Relaxed crystal structures

MnF4 (I41md), relaxed in PBE:
{"group": "I4_1md", "cell": {"a": 6.396, "c": 5.996}, "sites": [["Mn", "4a", 0, 0, 0], ["F", "8b", 0, 0.2007, 0.8101], ["F", "8b", 0, 0.2052, 0.249]]}

ZnMn2F6 (C2/m), relaxed in PBE:
{"group": "C2/m", "cell": {"a": 9.518, "b": 6.938, "c": 7.645, "beta": 111.14}, "sites": [["Mn", "2a", 0, 0, 0], ["Mn", "2c", 0, 0, 0.5], ["Mn", "4i", 0.3335, 0, 0.8291], ["Zn", "4i", 0.3357, 0, 0.3343], ["F", "4i", 0.1009, 0, 0.7966], ["F", "4i", 0.4326, 0, 0.1324], ["F", "4i", 0.2332, 0, 0.5296], ["F", "8j", 0.1718, 0.1937, 0.1715], ["F", "4h", 0, 0.3094, 0.5]]}

Mn3F8 (P-1), relaxed in PBE:
{"group": "P-1", "cell": {"a": 5.906, "b": 4.946, "c": 5.703, "alpha": 91.88, "beta": 111.32, "gamma": 87.3}, "sites": [["Mn", "1a", 0, 0, 0], ["Mn", "1e", 0.5, 0.5, 0], ["Mn", "1f", 0.5, 0, 0.5], ["F", "2i", 0.8434, 0.2738, 0.1143], ["F", "2i", 0.3721, 0.2319, 0.157], ["F", "2i", 0.1502, 0.8769, 0.3267], ["F", "2i", 0.6024, 0.7047, 0.3043]]}

MnF3 (Fd-3m), relaxed in PBE:
{"group": "Fd-3m", "origin": 2, "cell": {"a": 10.42}, "sites": [["Mn", "16c", 0, 0, 0], ["F", "48f", 0.3089, 0.125, 0.125]]}

LiMn2F6 (C2/c), relaxed in PBE:
{"group": "C2/c", "cell": {"a": 5.244, "b": 8.683, "c": 9.292, "beta": 91.16}, "sites": [["Mn", "4a", 0, 0, 0], ["Mn", "4e", 0, 0.3379, 0.25], ["Li", "4e", 0, 0.6808, 0.25], ["F", "8f", 0.8437, 0.1799, 0.1363], ["F", "8f", 0.84, 0.8403, 0.1259], ["F", "8f", 0.3419, 0.9943, 0.1346]]}

MgMn2F6 (C2/m), relaxed in PBE:
{"group": "C2/m", "cell": {"a": 9.457, "b": 6.891, "c": 7.611, "beta": 111.45}, "sites": [["Mn", "2a", 0, 0, 0], ["Mn", "2c", 0, 0, 0.5], ["Mn", "4i", 0.3345, 0, 0.8287], ["Mg", "4i", 0.3365, 0, 0.3354], ["F", "4i", 0.1006, 0, 0.7974], ["F", "4i", 0.4314, 0, 0.1351], ["F", "4i", 0.2347, 0, 0.5269], ["F", "8j", 0.1762, 0.1918, 0.1757], ["F", "4h", 0, 0.3131, 0.5]]}
